Relaxed structures: R-3c Al2O3(01-12) on F-43m LiZnN(100)

2 cells of Al2O3(01-12) on 4 of LiZnN(100), with [2-201] along [01-1]; the film is strained by +2.3% and −5.0% in the plane and +1.2% along its normal. The learned potential PET-MAD placed the film on the substrate, for up to three pairs of terminations. DFT then relaxed up to 6 Å on each side of the interface, with the rest of the substrate held and the rest of the film rigid, and the same atoms of each slab alone.

The interface (40 Al, 36 Li, 36 N, 60 O and 36 Zn atoms), relaxed in r2SCAN+rVV10:
208
Lattice="0 6.8727 0 -6.8727 0 0 0 0 51.84" pbc="T T F"
Li -2.584 1.721 6.779
Li -2.584 5.157 6.779
Zn -6.837 3.434 7.056
Zn -6.837 6.87 7.056
N -1.731 0.001 7.649
N -1.731 3.438 7.649
N -5.161 0.001 7.815
N -5.161 3.437 7.815
Li -3.397 0.001 8.729
Li -3.397 3.438 8.729
Zn -5.077 1.72 8.8
Zn -5.077 5.156 8.8
Zn -1.603 1.719 8.983
Zn -1.603 5.155 8.983
Li -6.679 0.001 9.3
Li -6.679 3.437 9.3
N -3.39 1.719 10.113
N -3.39 5.155 10.113
N -6.864 1.719 10.257
N -6.864 5.156 10.257
Zn -3.425 0 11.312
Li -5.137 1.718 11.338
Zn -3.425 3.436 11.312
Li -5.137 5.154 11.338
Li -1.724 1.718 11.396
Li -1.724 5.154 11.396
Zn -0.004 0 11.51
Zn -0.004 3.436 11.51
N -5.154 0 12.612
N -1.718 0 12.612
N -5.154 3.436 12.612
N -1.718 3.436 12.612
Li -3.436 0 13.827
Li 0 0 13.827
Zn -5.154 1.718 13.827
Zn -1.718 1.718 13.827
Li -3.436 3.436 13.827
Li 0 3.436 13.827
Zn -5.154 5.154 13.827
Zn -1.718 5.154 13.827
N -3.436 1.718 15.042
N 0 1.718 15.042
N -3.436 5.154 15.042
N 0 5.154 15.042
Zn -3.436 0 16.257
Zn 0 0 16.257
Li -5.154 1.718 16.257
Li -1.718 1.718 16.257
Zn -3.436 3.436 16.257
Zn 0 3.436 16.257
Li -5.154 5.154 16.257
Li -1.718 5.154 16.257
N -5.154 0 17.472
N -1.718 0 17.472
N -5.154 3.436 17.472
N -1.718 3.436 17.472
Li -3.436 0 18.687
Li 0 0 18.687
Zn -5.154 1.718 18.687
Zn -1.718 1.718 18.687
Li -3.436 3.436 18.687
Li 0 3.436 18.687
Zn -5.154 5.154 18.687
Zn -1.718 5.154 18.687
N -3.436 1.718 19.902
N 0 1.718 19.902
N -3.436 5.154 19.902
N 0 5.154 19.902
Zn -3.436 0 21.116
Zn 0 0 21.116
Li -5.154 1.718 21.116
Li -1.718 1.718 21.116
Zn -3.436 3.436 21.116
Zn 0 3.436 21.116
Li -5.154 5.154 21.116
Li -1.718 5.154 21.116
N -5.154 0 22.331
N -1.718 0 22.331
N -5.154 3.436 22.331
N -1.718 3.436 22.331
Li -0.001 3.43 23.445
Zn -5.142 1.715 23.533
Zn -1.727 5.155 23.505
Li -3.437 6.87 23.537
Li 0 0.002 23.555
Zn -1.723 1.716 23.577
Li -3.437 3.432 23.598
Zn -5.148 5.155 23.596
N -0.003 1.701 24.728
N -0.006 5.205 24.717
N -3.417 1.736 24.778
N -3.457 5.114 24.779
Zn -6.817 3.492 25.754
Li -1.788 5.155 25.846
Zn -3.45 0.006 25.945
Li -5.143 1.702 25.94
Zn -6.82 0.036 26.041
Li -1.781 1.688 26.097
Zn -3.447 3.442 26.11
Li -5.176 5.157 26.229
N -5.044 0.11 27.173
N -5.282 3.26 27.169
N -1.533 3.493 27.176
N -1.795 6.683 27.169
Zn -0.053 2.158 27.747
Zn -0.615 5.191 27.784
Li -4.056 1.786 27.952
Li -3.578 5.684 27.983
O -2.589 1.824 29.03
O -3.593 4.232 29.031
O -6.034 5.267 29.027
Al -5.379 0.078 29.143
O -0.172 0.797 29.052
Al -1.873 0.201 29.17
Al -1.98 3.475 29.211
Al -5.256 3.63 29.173
O -3.686 6.637 29.83
O -4.994 1.906 29.851
O -0.253 3.215 29.879
O -1.554 5.357 29.883
Al -3.376 1.637 30.728
Al -3.41 5.032 30.727
Al -6.811 5.079 30.75
Al -6.845 1.595 30.752
O -1.667 0.887 31.116
O -2.663 3.322 31.119
O -5.103 4.329 31.105
O -6.096 6.762 31.114
O -3.871 1.049 32.418
O -6.26 2.096 32.427
O -0.433 4.486 32.428
O -2.828 5.53 32.42
Al -5.553 0.347 32.794
Al -2.126 0.342 32.791
Al -5.559 3.781 32.793
Al -2.12 3.785 32.796
O -0.488 0.065 33.528
O -1.841 2.148 33.53
O -3.924 3.501 33.528
O -5.277 5.583 33.528
Al -0.204 1.869 34.249
Al -3.64 5.305 34.249
Al -3.645 1.863 34.25
Al -0.208 5.3 34.25
O -2.935 0.125 34.595
O -5.338 1.162 34.595
O -6.372 3.561 34.595
O -1.902 4.598 34.595
O -0.667 1.292 35.956
O -3.067 2.326 35.956
O -4.104 4.728 35.956
O -6.503 5.763 35.956
Al -5.803 0.584 36.302
Al -2.36 0.589 36.301
Al -5.797 4.026 36.301
Al -2.366 4.02 36.302
O -4.164 0.302 37.033
O -5.515 2.387 37.032
O -0.728 3.738 37.033
O -2.079 5.824 37.032
Al -3.877 2.106 37.763
Al -0.445 2.1 37.764
Al -3.881 5.537 37.764
Al -0.441 5.542 37.763
O -6.608 0.362 38.109
O -2.139 1.399 38.109
O -3.172 3.798 38.109
O -5.575 4.835 38.109
O -4.34 1.528 39.469
O -6.74 2.563 39.47
O -0.904 4.965 39.469
O -3.303 5.999 39.47
Al -6.034 0.826 39.815
Al -2.603 0.821 39.816
Al -6.039 4.257 39.816
Al -2.597 4.262 39.815
O -0.964 0.538 40.547
O -2.316 2.624 40.546
O -4.401 3.975 40.547
O -5.752 6.06 40.546
Al -4.12 2.336 41.275
Al -0.676 2.343 41.275
Al -4.113 5.78 41.275
Al -0.684 5.772 41.275
O -3.416 0.596 41.65
O -6.852 4.032 41.65
O -5.809 1.638 41.651
O -2.372 5.075 41.651
O -1.165 1.792 42.942
O -3.568 2.825 42.941
O -4.602 5.229 42.942
O -0.132 6.261 42.941
Al -6.275 1.076 43.381
Al -2.853 1.063 43.38
Al -6.29 4.499 43.38
Al -2.839 4.513 43.381
O -4.649 0.788 44.177
O -6 2.873 44.175
O -1.212 4.224 44.177
O -2.564 6.309 44.175
Al -1.023 2.483 44.693
Al -4.259 2.683 44.692
Al -4.46 5.919 44.693
Al -0.823 6.12 44.692
O -0.311 0.895 45.097
O -2.671 1.972 45.096
O -3.748 4.331 45.097
O -6.108 5.408 45.096

The strained slab of R-3c Al2O3(01-12) alone (40 Al and 60 O atoms), relaxed in r2SCAN+rVV10:
100
Lattice="0 6.8727 0 -6.8727 0 0 0 0 30.24" pbc="T T F"
O -0.132 0.706 7.062
O -2.492 1.782 7.063
O -3.568 4.142 7.062
O -5.928 5.218 7.063
Al -1.78 0.191 7.462
Al -1.978 3.43 7.462
Al -5.216 3.628 7.462
Al -5.414 6.866 7.462
O -5.026 1.887 7.986
O -0.237 3.239 7.986
O -1.589 5.323 7.986
O -3.673 6.676 7.986
Al -6.82 1.609 8.773
Al -3.395 1.597 8.773
Al -6.831 5.034 8.773
Al -3.384 5.045 8.773
O -1.634 0.881 9.214
O -2.667 3.284 9.215
O -5.071 4.317 9.214
O -6.103 6.721 9.214
O -3.865 1.036 10.501
O -6.259 2.078 10.501
O -0.428 4.473 10.501
O -2.822 5.514 10.501
Al -5.554 0.34 10.885
Al -2.126 0.331 10.885
Al -5.562 3.768 10.885
Al -2.118 3.776 10.885
O -0.487 0.054 11.617
O -1.84 2.138 11.617
O -3.924 3.49 11.617
O -5.277 5.574 11.617
Al -3.644 1.852 12.333
Al -0.203 1.858 12.331
Al -3.639 5.294 12.331
Al -0.207 5.289 12.333
O -2.934 0.114 12.677
O -5.338 1.151 12.677
O -6.371 3.55 12.677
O -1.901 4.587 12.677
O -0.666 1.281 14.038
O -3.066 2.315 14.038
O -4.103 4.717 14.038
O -6.502 5.752 14.038
Al -5.802 0.573 14.384
Al -2.359 0.578 14.384
Al -5.796 4.014 14.384
Al -2.365 4.009 14.384
O -4.163 0.291 15.115
O -5.514 2.376 15.114
O -0.727 3.727 15.115
O -2.078 5.813 15.114
Al -3.876 2.095 15.845
Al -0.444 2.089 15.847
Al -3.88 5.526 15.847
Al -0.44 5.531 15.845
O -6.607 0.351 16.191
O -2.138 1.388 16.191
O -3.171 3.787 16.191
O -5.574 4.824 16.191
O -4.339 1.518 17.552
O -6.739 2.552 17.552
O -0.903 4.954 17.552
O -3.302 5.988 17.552
Al -6.032 0.815 17.897
Al -2.602 0.81 17.898
Al -6.038 4.246 17.898
Al -2.596 4.251 17.897
O -0.963 0.527 18.629
O -2.315 2.613 18.628
O -4.4 3.964 18.629
O -5.751 6.049 18.628
Al -4.12 2.325 19.357
Al -0.675 2.332 19.357
Al -4.112 5.769 19.357
Al -0.683 5.761 19.357
O -3.415 0.585 19.732
O -5.808 1.627 19.733
O -6.851 4.021 19.732
O -2.371 5.064 19.733
O -1.165 1.781 21.024
O -3.568 2.814 21.023
O -4.601 5.218 21.024
O -0.131 6.25 21.023
Al -6.274 1.065 21.463
Al -2.852 1.052 21.462
Al -6.288 4.488 21.462
Al -2.838 4.502 21.463
O -4.648 0.777 22.259
O -5.999 2.861 22.257
O -1.211 4.213 22.259
O -2.563 6.298 22.257
Al -1.022 2.472 22.775
Al -4.258 2.672 22.775
Al -4.459 5.908 22.775
Al -0.822 6.109 22.775
O -0.31 0.884 23.179
O -2.67 1.961 23.178
O -3.747 4.32 23.179
O -6.107 5.397 23.178
